Relaxed structures: amorphous SiO2/HfO2 with an oxide layer of 75% Th and 25% Li

Each slab has the added oxide between SiO2 below and HfO2 above. Learned potentials melted, quenched and relaxed it. DFT then relaxed only its middle, for up to 12 steps.

A slab (Hf24Li2O109Si24Th6), relaxed in r2SCAN:
165
Lattice="10.5 0 0 0 10.5 0 0 0 29" pbc="T T F"
O 8.869 8.301 5.296
O 10.175 5.834 5.417
O 6.502 7.397 5.543
O 6.655 10.052 5.546
O 0.759 0.532 5.554
O 0.396 3.266 5.599
O 6.299 2.237 5.683
O 8.28 4 5.698
O 0.887 8.255 5.858
Si 7.415 8.677 5.941
Si 10.03 7.358 5.984
Si 9.808 4.388 6.092
O 5.803 4.938 6.095
Si 6.811 3.659 6.289
Si 0.844 1.93 6.404
Si 6.358 0.833 6.527
Si 0.954 9.727 6.539
Si 6.037 6.415 6.739
O 2.39 1.992 6.967
O 4.859 0.7 7.244
O 2.43 9.941 7.207
O 7.738 0.859 7.426
O 4.779 7.23 7.381
O 9.678 7.114 7.547
O 10.222 1.77 7.604
O 7.6 8.695 7.583
O 10.159 9.803 7.561
Si 3.263 0.778 7.678
O 9.866 4.404 7.707
O 6.827 3.411 7.886
O 7.197 6.24 7.897
Si 9.21 0.554 8.073
Si 8.287 7.394 8.316
O 2.878 5.903 8.448
O 4.265 3.652 8.705
Si 3.914 7.117 8.724
O 1.542 3.749 9.113
O 2.732 8.16 9.093
Si 5.799 3.319 9.157
Si 2.971 4.449 9.198
Si 0.092 4.531 9.172
O 3.177 1.029 9.251
O 0.533 6.081 9.543
O 8.975 0.351 9.614
O 5.611 1.893 9.913
Si 1.476 7.396 9.865
O 8.555 7.621 9.946
O 4.922 6.871 9.983
O 0.429 8.613 10.072
O 6.129 4.504 10.239
O 9.652 3.879 10.313
Si 4.156 1.303 10.517
O 3.472 4.838 10.719
Si 4.997 5.5 10.864
Si 9.682 8.238 11.033
Si 8.403 0.356 11.105
O 4.323 10.278 11.101
O 6.902 10.236 11.202
O 2.175 7.107 11.304
O 3.53 2.269 11.612
O 8.698 1.796 11.73
O 9.186 9.583 11.837
Si 9.559 3.232 11.854
Li 3.378 8.568 11.956
Si 5.581 9.941 12.118
O 10.307 7.406 12.312
O 0.497 3.162 12.526
O 5.116 5.53 12.461
O 5.241 8.493 12.714
O 8.509 4.17 12.762
Si 1.401 7.005 12.785
Th 3.113 3.896 13.171
O 5.629 0.513 13.298
O 1.347 5.512 13.335
O 2.416 7.945 13.617
Hf 6.728 4.644 13.688
O 5.318 3.283 13.829
Li 10.407 4.432 13.892
O 10.221 0.774 14
O 6.541 6.425 14.503
Th 8.699 9.896 14.592
Th 4.667 7.415 14.782
O 7.819 1.512 15.01
O 3.674 5.362 15.002
O 3.052 2.558 15.052
Th 5.248 1.219 15.275
Th 1.391 0.89 15.351
O 9.982 3.409 15.464
O 7.324 3.984 15.525
O 6.638 9.501 15.542
Si 8.486 2.834 15.645
O 3.337 10.209 15.637
O 10.454 9.466 15.749
Th 3.3 4.116 17.014
O 5.286 2.737 17.118
O 4.861 8.04 17.102
O 1.382 2.67 17.175
O 8.477 2.688 17.302
O 1.368 5.343 17.331
O 5.249 5.39 17.346
O 8.543 0.046 17.366
O 8.569 8.057 17.371
O 1.497 0.129 17.539
O 5.146 0.131 17.508
O 8.591 5.228 17.534
O 1.619 8.123 17.455
Hf 6.835 9.268 17.624
Hf 10.318 4.037 17.693
Hf 6.822 4.115 17.748
Hf 3.276 9.354 17.698
Hf 10.304 9.188 17.773
O 3.337 2.586 18.895
Hf 1.596 6.671 18.93
Hf 4.992 6.701 18.917
Hf 8.547 6.681 18.935
Hf 8.543 1.348 18.958
Hf 1.576 1.536 18.975
Hf 5.075 1.515 18.968
O 6.717 7.805 19.042
O 10.269 2.586 19.135
O 6.819 2.617 19.178
O 10.305 7.749 19.216
O 3.37 7.89 19.197
O 3.302 5.351 19.259
O 6.871 0.034 19.374
O 10.244 0.036 19.393
O 3.307 0.092 19.375
O 6.799 5.313 19.413
O 10.355 5.255 19.402
O 1.553 1.198 21.05
O 5.057 1.193 21.049
O 8.562 1.197 21.053
O 1.557 6.448 21.062
O 5.059 6.444 21.058
O 8.565 6.446 21.057
O 5.057 3.917 21.247
O 1.561 9.168 21.25
O 5.062 9.166 21.244
O 8.565 9.169 21.247
O 1.56 3.921 21.258
O 8.562 3.92 21.252
Hf 3.31 5.035 21.545
Hf 6.809 5.034 21.538
Hf 10.311 5.037 21.546
Hf 3.312 10.283 21.529
Hf 6.813 10.284 21.533
Hf 10.312 10.288 21.535
Hf 1.559 2.446 22.64
Hf 5.058 2.446 22.635
Hf 8.559 2.448 22.639
Hf 1.562 7.702 22.645
Hf 5.063 7.7 22.639
Hf 8.564 7.7 22.64
O 3.307 1.152 23
O 6.809 1.153 23.006
O 10.309 1.155 23.01
O 3.312 6.407 23.016
O 6.814 6.404 23.01
O 10.311 6.407 23.02
O 3.311 3.594 23.072
O 6.806 3.594 23.062
O 10.309 3.597 23.072
O 3.315 8.849 23.063
O 6.813 8.846 23.061
O 10.313 8.851 23.067

A slab (Hf24Li2O109Si24Th6), relaxed in r2SCAN:
165
Lattice="10.5 0 0 0 10.5 0 0 0 29" pbc="T T F"
O 4.819 0.511 5.158
O 2.461 5.691 5.322
O 5.513 8.206 5.31
O 1.726 8.403 5.425
O 7.354 10.024 5.426
O 10.147 10.12 5.398
O 2.208 0.648 5.486
O 3.628 3.132 5.512
O 5.112 5.533 5.499
O 7.657 6.452 5.463
O 10.402 6.494 5.692
Si 3.611 1.467 5.835
Si 5.764 9.775 5.753
Si 3.704 4.766 5.925
Si 6.106 6.777 5.902
Si 1.202 9.896 5.905
Si 1.471 6.856 5.96
Si 8.765 9.824 6.243
Si 8.962 6.721 6.434
O 8.879 8.307 6.839
O 8.666 0.412 7.432
O 3.866 1.414 7.435
O 5.441 9.821 7.36
O 3.632 4.993 7.545
O 6.324 6.992 7.507
O 1.096 9.805 7.509
O 8.414 3.063 7.58
O 1.766 6.825 7.569
O 8.94 5.704 7.714
Si 7.987 1.631 8.229
Si 5.03 0.634 8.252
O 6.371 1.542 8.302
Si 3.048 6.274 8.39
Si 8.961 4.293 8.51
O 4.09 7.516 8.588
O 0.04 3.918 8.871
O 0.911 1.389 9.025
Si 5.624 7.08 8.973
Si 1.085 10.317 9.011
O 8.874 1.785 9.607
O 4.505 0.231 9.702
Si 10.408 2.47 9.762
O 2.687 5.669 9.849
O 6.662 8.005 9.798
O 8.246 4.79 9.858
O 5.272 5.772 9.954
O 1.201 9.334 10.164
Si 3.95 5.298 10.822
Li 0.486 7.917 11.102
Si 7.511 7.87 11.194
Si 4.313 0.66 11.266
O 2.93 1.517 11.339
O 0.159 2.582 11.306
O 3.987 3.759 11.317
O 9.098 7.861 11.321
Si 7.805 4.947 11.392
O 6.714 3.794 11.482
O 5.58 1.527 11.775
O 7.109 6.378 11.809
O 3.623 6.089 12.227
O 6.911 8.991 12.189
O 4.383 9.816 12.165
Si 2.956 2.874 12.3
O 8.995 4.809 12.48
Si 6.36 2.692 12.581
O 1.835 4.099 12.582
O 0.98 6.624 12.82
Si 2.223 5.652 13.096
Si 5.634 9.339 13.109
O 7.705 2.129 13.31
Th 9.973 2.861 13.443
O 10.206 0.713 13.665
O 3.152 2.199 13.744
Th 9.324 6.933 13.711
O 5.581 3.418 13.799
O 5.185 8.061 14.006
O 5.992 10.364 14.33
O 9.154 8.925 14.511
O 2.819 5.556 14.58
Th 5.056 5.732 14.671
O 7.314 6.274 14.774
Si 9.723 10.352 14.938
O 0.867 2.883 15.238
O 3.194 9.604 15.407
Th 6.778 2.112 15.599
O 9.818 5.892 15.636
Th 2.431 1.143 15.666
O 8.613 3.504 15.717
Hf 4.989 9.247 15.825
O 0.522 10.263 15.914
O 8.732 0.659 16.01
O 6.052 4.302 16.228
Hf 7.944 5.288 16.381
O 4.729 7.269 16.42
O 4.849 0.896 16.45
Th 0.446 3.968 17.154
O 1.242 1.52 17.691
Hf 10.051 0.345 17.768
O 2.564 3.608 17.775
O 8.843 8.819 17.762
O 6.805 1.9 17.916
O 1.285 6.07 17.895
O 6.873 6.202 17.895
Li 4.551 3.829 18.037
O 5.92 9.214 17.952
O 9.22 5.418 18.225
O 0.777 9.18 18.244
O 9.48 2.438 18.378
Hf 5.122 7.164 18.395
Hf 10.286 7.419 18.412
Hf 5.179 0.724 18.505
O 3.359 10.44 18.569
O 4.323 5.405 18.899
O 4.297 2.314 19.287
Hf 2.336 2.216 19.399
O 3.484 7.709 19.381
Hf 7.698 9.112 19.417
O 8.933 0.22 19.504
Hf 2.467 5.74 19.491
Hf 7.933 2.086 19.559
Hf 7.783 5.788 19.64
Hf 2.193 9.259 19.619
O 8.956 7.481 19.913
O 7.089 3.927 19.992
O 1.406 3.972 20.035
O 6.482 0.396 20.067
O 1.296 0.545 20.143
O 1.102 7.375 20.079
O 6.411 7.43 20.063
O 2.472 2.197 21.716
O 7.724 2.198 21.734
O 2.467 5.696 21.715
O 7.72 5.701 21.733
O 2.473 9.21 21.717
O 7.728 9.207 21.734
O 5.198 2.2 21.926
O 10.442 2.197 21.92
O 5.194 5.701 21.92
O 10.439 5.697 21.917
O 5.199 9.202 21.925
O 10.445 9.199 21.922
Hf 1.059 0.45 22.202
Hf 6.314 0.451 22.219
Hf 1.056 3.947 22.2
Hf 6.31 3.95 22.216
Hf 1.054 7.448 22.198
Hf 6.309 7.451 22.217
Hf 3.719 2.199 23.307
Hf 8.976 2.195 23.317
Hf 3.718 5.699 23.304
Hf 8.973 5.696 23.316
Hf 3.722 9.203 23.305
Hf 8.978 9.198 23.317
O 4.868 0.45 23.739
O 7.682 0.45 23.695
O 10.126 0.447 23.737
O 2.428 0.454 23.677
O 7.678 3.949 23.69
O 10.121 3.946 23.734
O 2.425 3.951 23.673
O 4.864 3.952 23.734
O 4.864 7.45 23.735
O 10.121 7.444 23.732
O 2.425 7.452 23.667
O 7.679 7.45 23.69

A slab (Hf24Li2O109Si24Th6), relaxed in r2SCAN:
165
Lattice="10.5 0 0 0 10.5 0 0 0 29" pbc="T T F"
O 3.032 5.545 5.09
O 1.016 7.548 5.125
O 3.666 2.724 5.167
O 10.329 9.98 5.316
O 8.821 7.913 5.392
O 6.169 8.656 5.515
O 4.324 0.111 5.552
O 1.853 0.997 5.698
O 9.912 2.078 5.812
O 6.963 6.157 5.755
Si 2.386 6.914 5.772
O 3.54 8.05 5.753
Si 10.304 8.427 5.794
Si 3.625 4.202 5.857
Si 3.38 1.358 6.019
Si 0.332 0.782 6.134
Si 7.364 7.682 6.059
Si 4.714 9.126 6.096
O 7.902 3.769 6.244
O 5.187 4.408 6.224
O 10.488 4.592 6.535
Si 6.7 4.818 6.601
Si 9.413 3.357 6.679
O 2.556 3.998 7.08
O 1.871 6.428 7.256
O 10.494 8.426 7.424
Si 1.29 4.928 7.492
O 3.558 1.579 7.626
O 0.295 0.471 7.737
O 7.48 7.823 7.658
O 4.841 9.188 7.698
O 9.469 2.91 8.24
O 6.757 5.049 8.213
Si 10.331 9.633 8.513
O 4.723 3.605 8.84
O 5.588 0.903 8.97
Si 4.372 2.015 8.954
O 0.814 4.573 9.03
O 8.823 9.664 9.031
Si 7.819 8.376 9.143
Si 5.258 9.811 9.107
Si 6.008 4.41 9.505
Si 10.207 3.496 9.553
O 0.939 9.516 9.669
O 6.465 8.993 9.769
O 6.711 3.06 10.138
O 8.418 7.333 10.192
O 4.032 9.639 10.151
O 3.564 1.703 10.358
O 0.309 2.285 10.473
O 9.039 4.13 10.546
O 6.122 5.513 10.664
Si 3.641 0.301 11.191
Si 7.862 3.155 11.22
Si 0.924 9.601 11.261
O 8.46 1.712 11.534
O 0.67 8.113 11.738
Si 10.059 1.583 11.761
O 10.218 10.487 11.845
O 2.228 10.371 11.85
Th 7.852 6.258 12.026
O 4.704 0.327 12.416
O 2.39 6.323 12.398
O 10.161 5.785 12.456
O 7.49 3.913 12.6
O 4.236 4.308 12.616
Si 0.864 6.827 12.643
O 0.011 2.296 13.13
Si 3.077 5.165 13.298
Li 10.365 4.222 13.451
Si 4.954 0.867 13.918
O 1.774 4.366 13.893
O 8.592 7.596 13.944
O 6.478 1.469 14.038
O 6.533 5.89 13.981
Th 5.715 3.957 14.189
O 0.787 7.387 14.21
O 3.943 2.09 14.251
O 3.72 5.653 14.74
Th 1.549 2.245 14.846
Si 9.842 7.851 14.901
Li 6.956 7.401 14.982
O 4.883 10.212 15.076
O 1.977 0.233 15.533
O 9.681 9.381 15.51
Th 7.777 0.478 15.752
O 0.142 3.98 15.871
Th 1.904 5.682 16.173
O 10.095 7.023 16.318
O 9.558 1.62 16.389
O 2.763 3.43 16.445
O 6.935 8.632 16.43
Hf 3.449 9.999 16.467
O 6.778 2.346 16.628
O 2.777 8.081 16.65
Hf 9.989 3.2 17.612
O 3.88 1.087 17.805
Th 10.104 8.786 17.774
O 8.275 4.549 18.047
O 3.308 6.001 18.118
O 8.095 10.136 18.065
O 1.147 4.45 18.2
O 1.662 9.768 18.224
Hf 6.679 8.45 18.338
O 4.681 9.181 18.309
Hf 2.929 2.961 18.374
Hf 6.748 3.123 18.416
O 4.833 3.824 18.436
O 0.979 1.975 18.514
Hf 2.897 8.035 18.731
O 0.951 7.285 18.857
O 8.656 2.256 19.045
O 6.123 6.646 19.036
O 8.516 7.548 18.969
O 6.257 1.56 19.603
Hf 4.626 0.347 19.667
Hf 4.622 5.477 19.706
Hf 8.172 5.695 19.699
Hf 1.425 0.499 19.798
Hf 8.117 0.557 19.842
Hf 1.4 5.596 19.827
O 3.096 1.641 20.085
O 10.013 10.096 20.088
O 2.922 4.23 20.223
O 6.524 9.608 20.197
O 6.589 4.44 20.253
O 9.974 4.865 20.251
O 2.995 9.579 20.294
O 3.136 6.844 20.357
O 1.246 0.338 21.913
O 4.753 0.34 21.907
O 8.256 0.334 21.916
O 1.242 5.585 21.913
O 4.751 5.585 21.909
O 8.248 5.584 21.913
O 1.246 3.061 22.101
O 4.749 3.063 22.102
O 8.247 3.056 22.102
O 1.25 8.313 22.104
O 4.754 8.315 22.092
O 8.256 8.31 22.104
Hf 2.997 4.181 22.394
Hf 6.5 4.181 22.396
Hf 9.995 4.18 22.394
Hf 3.003 9.432 22.39
Hf 6.507 9.432 22.391
Hf 10.003 9.433 22.402
Hf 1.248 1.596 23.493
Hf 4.75 1.598 23.491
Hf 8.249 1.596 23.497
Hf 1.247 6.847 23.493
Hf 4.75 6.85 23.486
Hf 8.249 6.845 23.494
O 3.005 0.308 23.858
O 6.501 0.309 23.86
O 10.004 0.307 23.873
O 2.998 2.749 23.921
O 6.498 2.75 23.926
O 9.997 2.748 23.922
O 2.998 5.56 23.859
O 6.5 5.559 23.865
O 9.997 5.556 23.865
O 3.004 7.999 23.916
O 6.498 8 23.916
O 10 7.998 23.929

A slab (Hf24Li2O109Si24Th6), relaxed in r2SCAN:
165
Lattice="10.5 0 0 0 10.5 0 0 0 29" pbc="T T F"
O 9.397 2.346 5.098
O 0.727 4.237 5.132
O 8.346 4.826 5.106
Si 9.644 3.925 5.5
O 1.41 1.772 5.568
O 10.32 10.194 5.589
O 6.551 6.678 5.712
O 3.377 3.662 5.776
Si 10.37 1.303 5.885
Si 1.814 3.294 5.979
O 2.364 9.515 6.093
Si 7.235 5.285 6.222
O 4.699 8.564 6.317
O 6.019 4.172 6.367
Si 0.819 9.331 6.544
O 4.219 6.012 6.637
Si 5.361 7.169 6.704
Si 4.443 4.417 6.76
O 0.429 7.787 6.872
O 9.6 4.135 7.087
Si 3.451 9.07 7.221
O 9.992 1.498 7.466
O 1.483 3.366 7.576
O 7.773 5.666 7.732
O 0.869 9.965 8.044
O 2.749 7.837 8.059
Si 0.24 4.218 8.206
Si 1.226 7.245 8.221
O 5.928 7.349 8.232
O 4.053 10.207 8.224
O 4.112 3.984 8.284
O 0.948 5.666 8.317
Si 10.428 0.563 8.719
O 6.536 2.418 8.981
Si 6.907 6.266 8.968
O 8.828 0.501 9.325
Si 5.416 3.599 9.315
O 6.12 5.005 9.52
O 10.301 3.629 9.636
O 0.626 7.793 9.63
Si 4.615 10.37 9.743
O 6.214 0.038 9.846
Si 7.386 1.215 9.84
O 0.845 1.183 9.886
O 3.701 1.09 10.333
O 7.621 6.809 10.321
Si 0.69 2.671 10.606
O 4 9.174 10.624
O 2.199 3.219 10.696
O 4.82 3.341 10.788
Li 2.134 10.381 10.758
Si 3.554 2.468 11.199
O 2.629 7.083 11.198
Si 1.117 7.713 11.176
O 7.68 1.8 11.308
O 5.332 7.161 11.508
Si 3.933 7.931 11.694
Si 6.875 6.801 11.793
O 1.131 9.21 11.797
O 0.022 2.452 12.018
O 0.112 6.805 12.079
O 6.778 5.358 12.575
O 7.691 7.87 12.696
O 3.445 2.191 12.754
Th 8.683 2.191 13.249
O 3.721 8.411 13.191
O 8.912 10.259 13.294
O 1.521 5.122 13.528
Si 0.246 6.08 13.54
Si 7.72 9.176 13.679
O 6.309 9.914 13.654
Si 6.194 4.821 14.005
O 9.384 5.34 14.041
Th 0.599 9.546 14.084
O 6.702 3.266 14.222
O 4.579 4.798 14.337
Th 2.405 3.328 14.371
O 0.078 2.762 14.589
O 2.425 10.478 14.559
O 0.331 7.278 14.698
Th 4.477 9.562 14.963
O 6.717 5.816 15.201
O 8.17 8.576 15.188
O 8.28 1.695 15.612
O 4.199 1.834 15.692
O 10.325 0.082 15.866
O 4.55 7.584 15.937
Th 8.866 6.367 15.978
Hf 6.287 2.186 16.063
O 6.138 0.184 16.309
O 2.701 4.731 16.306
Hf 4.574 5.682 16.283
O 1.758 2.135 16.417
Hf 10.119 2.398 16.486
Si 3.114 1.421 16.842
O 8.74 4.176 16.793
O 5.762 4.028 16.977
Th 8.311 10.129 17.114
O 2.891 10.343 17.268
Li 0.788 10.043 17.481
O 7.16 2 17.914
O 0.278 6.279 17.929
O 9.898 8.714 18.035
O 10.034 1.109 18.117
O 0.429 3.496 18.137
O 7.316 6.334 18.07
Hf 1.818 5.022 18.151
O 3.671 6.113 18.161
O 3.772 1.847 18.282
Hf 7.355 4.313 18.283
O 7.333 9.375 19.019
Hf 3.315 10.36 19.297
O 4.658 8.923 19.383
Hf 0.162 7.581 19.481
O 1.998 8.823 19.453
O 8.608 3.374 19.632
Hf 10.444 2.269 19.691
O 5.912 3.584 19.706
O 2.479 3.928 19.675
Hf 7.069 7.589 19.724
Hf 3.606 7.302 19.761
Hf 7.132 1.773 19.873
Hf 4.061 2.917 19.962
O 1.896 1.127 20.224
O 1.767 6.351 20.161
O 8.883 6.832 20.231
O 5.185 1.05 20.284
O 5.41 6.484 20.316
O 8.901 0.964 20.354
O 0.106 2.349 21.911
O 3.612 2.345 21.909
O 7.112 2.347 21.91
O 0.104 7.6 21.923
O 3.611 7.597 21.921
O 7.112 7.599 21.922
O 0.114 5.073 22.117
O 3.614 5.071 22.113
O 7.115 5.072 22.114
O 0.113 10.32 22.109
O 3.613 10.318 22.106
O 7.114 10.319 22.109
Hf 1.863 0.934 22.392
Hf 5.365 0.933 22.392
Hf 8.863 0.937 22.395
Hf 1.863 6.186 22.406
Hf 5.365 6.185 22.406
Hf 8.863 6.189 22.409
Hf 0.114 3.597 23.498
Hf 3.614 3.596 23.495
Hf 7.115 3.596 23.497
Hf 0.112 8.853 23.505
Hf 3.613 8.852 23.501
Hf 7.114 8.851 23.504
O 1.863 2.303 23.863
O 5.363 2.302 23.864
O 8.862 2.304 23.869
O 1.867 4.744 23.929
O 5.364 4.743 23.928
O 8.865 4.745 23.93
O 1.861 7.557 23.876
O 5.362 7.556 23.878
O 8.861 7.557 23.884
O 1.865 9.999 23.923
O 5.362 9.999 23.924
O 8.864 10 23.926

A slab (Hf24Li2O109Si24Th6), relaxed in r2SCAN:
165
Lattice="10.5 0 0 0 10.5 0 0 0 29" pbc="T T F"
O 9.19 0.723 5.225
O 6.332 1.3 5.204
O 3.861 0.31 5.367
O 1.359 10.039 5.45
O 3.289 8.157 5.631
O 3.444 5.372 5.783
Si 7.74 1.018 5.978
Si 2.856 9.693 6.013
Si 10.483 0.13 6.096
Si 4.929 1.329 6.058
O 4.402 2.863 6.138
Si 3.821 6.833 6.41
O 5.456 6.79 6.427
Si 3.469 4.04 6.733
O 7.414 4.981 6.697
O 1.947 3.514 6.783
O 8.003 7.577 6.793
O 7.447 10.14 6.76
O 9.841 3.925 6.931
O 0.426 1.409 6.966
O 7.867 2.301 6.965
O 9.927 9.384 6.969
Si 6.879 6.454 7.122
Si 0.567 2.962 7.357
Si 8.284 3.799 7.393
Si 8.409 9.022 7.398
O 5.157 0.792 7.591
O 3.045 9.826 7.644
O 3.082 6.84 7.888
O 3.98 4.497 8.238
O 5.314 8.679 8.411
Si 4.472 10.071 8.417
O 6.716 6.516 8.741
O 0.556 2.949 8.975
O 8.104 3.951 8.984
O 8.279 9.181 8.99
Si 3.484 5.805 9.102
Si 5.774 7.569 9.503
O 4.366 0.135 9.903
O 5.627 2.577 9.996
O 4.53 6.686 10.046
Si 7.193 3.162 10.159
O 2.436 5.244 10.152
O 2.837 2.182 10.309
O 8.132 1.851 10.352
Si 1.21 2.42 10.355
Si 8.184 8.771 10.549
Si 4.385 1.639 10.581
O 0.267 1.124 10.71
O 6.551 8.349 10.732
O 9.009 7.503 11.011
Si 9.226 1.129 11.281
O 7.19 4.196 11.397
O 8.62 10.079 11.421
O 0.902 3.58 11.48
Si 1.722 5.041 11.608
O 0.641 6.223 11.607
O 4.657 1.251 12.108
Si 9.953 7.073 12.311
O 9.255 1.719 12.757
Si 6.458 4.515 12.847
O 2.559 4.946 12.939
O 5.142 3.663 13.049
O 10.475 8.402 13.019
O 6.093 6.103 13.069
O 3.444 9.666 13.123
Th 5.313 8.255 13.164
O 9.19 6.075 13.308
Si 4.033 0.65 13.493
Li 1.599 9.174 13.678
O 7.308 8.467 13.754
Th 9.742 3.764 13.88
O 7.577 4.189 13.999
O 3.087 1.714 14.212
Th 9.038 9.976 14.167
O 0.616 0.074 14.453
O 5.285 0.224 14.473
Th 3.818 4.14 14.81
O 7.675 1.012 14.994
O 5.004 7.781 15.297
Th 7.595 6.384 15.359
O 2.822 6.199 15.502
O 9.95 2.596 15.648
Si 6.234 0.946 15.688
O 9.547 5.144 15.725
O 5.728 5.071 15.867
O 9.047 8.43 15.887
Th 1.554 1.227 15.998
O 2.063 3.451 15.98
O 5.521 2.359 16.095
Si 3.585 7.479 16.074
O 2.579 8.754 16.133
Li 0.92 6.072 16.245
O 6.393 10.417 16.949
Hf 9.443 3.819 17.374
O 7.697 5.128 17.415
Hf 6.027 3.851 17.532
O 3.181 1.734 17.628
O 0.547 10.075 17.631
O 0.704 4.858 17.739
O 4.036 7.301 17.684
O 7.726 2.616 17.779
O 4.029 4.45 17.827
O 0.549 7.465 17.801
O 7.446 7.714 17.799
Hf 9.39 8.679 17.842
O 0.455 2.31 17.95
O 3.955 9.8 18.144
Hf 2.252 3.566 18.184
Hf 2.166 8.866 18.241
Hf 5.742 8.951 18.235
O 8.914 10.356 18.904
Hf 3.902 0.951 19.342
Hf 7.438 1.268 19.302
O 9.274 5.026 19.34
O 5.937 5.057 19.311
Hf 4.1 6.014 19.347
Hf 7.607 6.22 19.292
Hf 0.276 0.921 19.358
Hf 0.529 6.119 19.371
O 5.601 2.325 19.509
O 2.049 10.332 19.646
O 5.972 10.298 19.61
O 2.312 5.055 19.651
O 9.283 7.6 19.716
O 5.675 7.541 19.789
O 2.285 7.553 19.78
O 9.209 2.191 19.905
O 2.29 2.359 19.866
O 0.485 1.171 21.448
O 7.484 1.171 21.45
O 3.982 1.172 21.45
O 0.486 6.422 21.453
O 3.983 6.421 21.454
O 7.481 6.423 21.453
O 0.482 3.693 21.641
O 3.983 3.694 21.646
O 7.484 3.694 21.644
O 0.483 8.943 21.644
O 3.986 8.946 21.643
O 7.482 8.943 21.647
Hf 2.232 2.575 21.934
Hf 5.733 2.576 21.934
Hf 9.233 2.575 21.934
Hf 2.234 7.826 21.937
Hf 5.732 7.824 21.94
Hf 9.233 7.825 21.938
Hf 0.484 5.159 23.032
Hf 3.982 5.16 23.035
Hf 7.483 5.159 23.033
Hf 0.484 10.41 23.03
Hf 3.985 10.41 23.032
Hf 7.484 10.409 23.033
O 2.232 1.199 23.407
O 5.734 1.194 23.401
O 9.233 1.195 23.403
O 2.233 6.45 23.409
O 5.73 6.445 23.409
O 9.233 6.446 23.407
O 2.23 4.008 23.461
O 5.734 4.004 23.463
O 9.234 4.006 23.461
O 2.235 9.26 23.46
O 5.732 9.254 23.468
O 9.234 9.256 23.465

A slab (Hf24Li2O109Si24Th6), relaxed in r2SCAN:
165
Lattice="10.5 0 0 0 10.5 0 0 0 29" pbc="T T F"
O 3.067 4.83 5.206
O 5.625 4.54 5.326
O 4.667 7.1 5.274
O 2.52 8.545 5.401
O 5.421 1.825 5.586
O 1.335 2.779 5.615
Si 4.436 5.567 5.72
O 0.04 7.7 5.736
O 4.965 9.688 5.718
O 0.708 10.421 5.658
O 9.241 5.176 5.846
Si 4.02 8.399 6.01
O 3.071 0.876 6.107
O 7.597 3.036 6.085
Si 1.106 8.886 6.118
Si 1.522 1.25 6.221
Si 5.995 3.208 6.191
Si 2.011 4.146 6.248
Si 4.64 0.647 6.352
Si 10.241 6.297 6.513
O 1.077 5.396 6.702
Si 8.636 4.002 6.816
O 4.352 5.691 7.34
O 9.753 3.099 7.557
O 2.792 3.655 7.601
O 3.855 8.33 7.64
O 5.402 3.393 7.715
O 1.316 8.785 7.745
O 1.115 1.322 7.766
O 5.012 0.699 7.936
O 9.558 6.74 7.933
O 7.817 4.798 7.972
Si 4.153 4.334 8.2
Si 10.461 2.067 8.574
Si 2.661 8.774 8.662
Si 8.626 5.834 8.901
O 9.263 1.163 9.241
Li 6.312 2.888 9.435
O 3.053 10.166 9.38
Si 4.532 0.406 9.473
O 2.588 7.423 9.56
O 4.156 5.009 9.697
O 0.691 2.646 9.858
O 9.629 5.105 9.938
O 7.484 6.438 9.912
O 1.753 4.917 10.001
O 4.724 1.865 10.134
Si 2.914 6.002 10.242
O 5.442 9.799 10.271
Si 9.13 0.793 10.842
Si 1.456 3.582 10.89
O 6.484 4.086 10.873
O 7.859 10.311 11.054
Si 7.071 5.533 11.243
O 0.014 0.071 11.27
Si 9.943 5.411 11.51
Si 6.348 10.062 11.606
O 8.832 2.131 11.714
O 2.566 2.848 11.749
O 2.93 6.388 11.813
O 0.272 6.768 11.76
O 0.397 4.183 12.016
O 8.452 5.468 12.185
O 5.964 6.269 12.181
O 1.815 8.851 12.198
Th 4.978 2.849 12.294
O 5.689 0.748 12.448
Si 1.676 7.247 12.486
Si 0.643 9.923 12.625
O 6.522 8.794 12.653
Si 8.49 2.297 13.335
Si 5.969 7.415 13.361
O 7.036 3.048 13.498
O 10.024 9.18 13.507
O 1.195 0.566 13.675
O 3.684 3.853 13.841
Li 8.124 9.526 13.804
O 8.668 0.874 14.029
O 9.496 3.41 14.017
O 1.681 6.898 14.028
O 4.51 7.578 14.025
Th 1.395 2.949 14.32
O 6.961 6.905 14.537
Th 7.91 4.78 15.157
Hf 10.186 10.324 15.277
Th 3.883 5.452 15.372
O 5.266 0.623 15.52
O 1.657 4.85 15.521
Th 3.987 9.384 15.634
O 5.726 4.163 15.736
O 9.34 6.56 15.721
O 8.553 9.356 15.797
O 0.061 1.827 15.948
O 2.794 2.117 15.898
Hf 0.778 6.89 15.875
O 0.925 8.903 15.939
O 5.741 8.459 16.443
O 8.067 3.015 16.5
O 2.914 7.309 16.483
Hf 7.598 7.831 16.621
Th 5.829 2.171 16.934
O 7.429 5.863 17.393
O 3.368 10.414 17.611
Hf 2.149 1.676 17.667
Hf 9.4 2.12 17.702
O 3.901 5.221 17.785
O 0.327 0.411 17.866
O 0.819 6.194 17.887
O 7.674 0.97 17.952
O 0.847 3.084 18.356
O 3.762 2.512 18.529
Hf 2.824 6.86 18.456
O 7.974 8.505 18.489
O 6.147 3.496 18.844
O 4.401 7.992 18.94
O 9.03 3.662 18.956
Hf 7.468 5.05 19.201
Hf 0.312 4.82 19.313
Hf 4.325 4.222 19.447
O 1.897 8.461 19.362
Hf 7.484 10.111 19.398
Hf 3.824 9.725 19.462
Hf 0.551 9.87 19.51
O 5.59 0.212 19.825
O 2.107 0.548 19.916
O 2.3 5.445 19.925
O 9.255 0.367 19.987
O 5.687 5.701 19.998
O 9.217 5.926 19.968
O 0.44 4.513 21.59
O 3.938 4.511 21.591
O 7.437 4.512 21.589
O 0.439 9.763 21.588
O 3.938 9.761 21.589
O 7.439 9.762 21.586
O 0.44 1.79 21.782
O 3.94 1.789 21.783
O 7.439 1.789 21.782
O 0.44 7.039 21.783
O 3.939 7.038 21.786
O 7.44 7.038 21.782
Hf 2.189 0.676 22.073
Hf 5.689 0.676 22.072
Hf 9.19 0.677 22.071
Hf 2.188 5.925 22.075
Hf 5.689 5.925 22.074
Hf 9.19 5.926 22.073
Hf 0.44 3.261 23.172
Hf 3.94 3.261 23.174
Hf 7.439 3.261 23.173
Hf 0.44 8.513 23.173
Hf 3.941 8.511 23.173
Hf 7.44 8.512 23.17
O 2.187 4.556 23.549
O 5.689 4.557 23.548
O 9.189 4.555 23.546
O 2.187 9.806 23.547
O 5.69 9.807 23.546
O 9.188 9.806 23.544
O 2.19 2.114 23.597
O 5.689 2.116 23.597
O 9.189 2.114 23.596
O 2.189 7.365 23.599
O 5.691 7.367 23.596
O 9.19 7.365 23.598
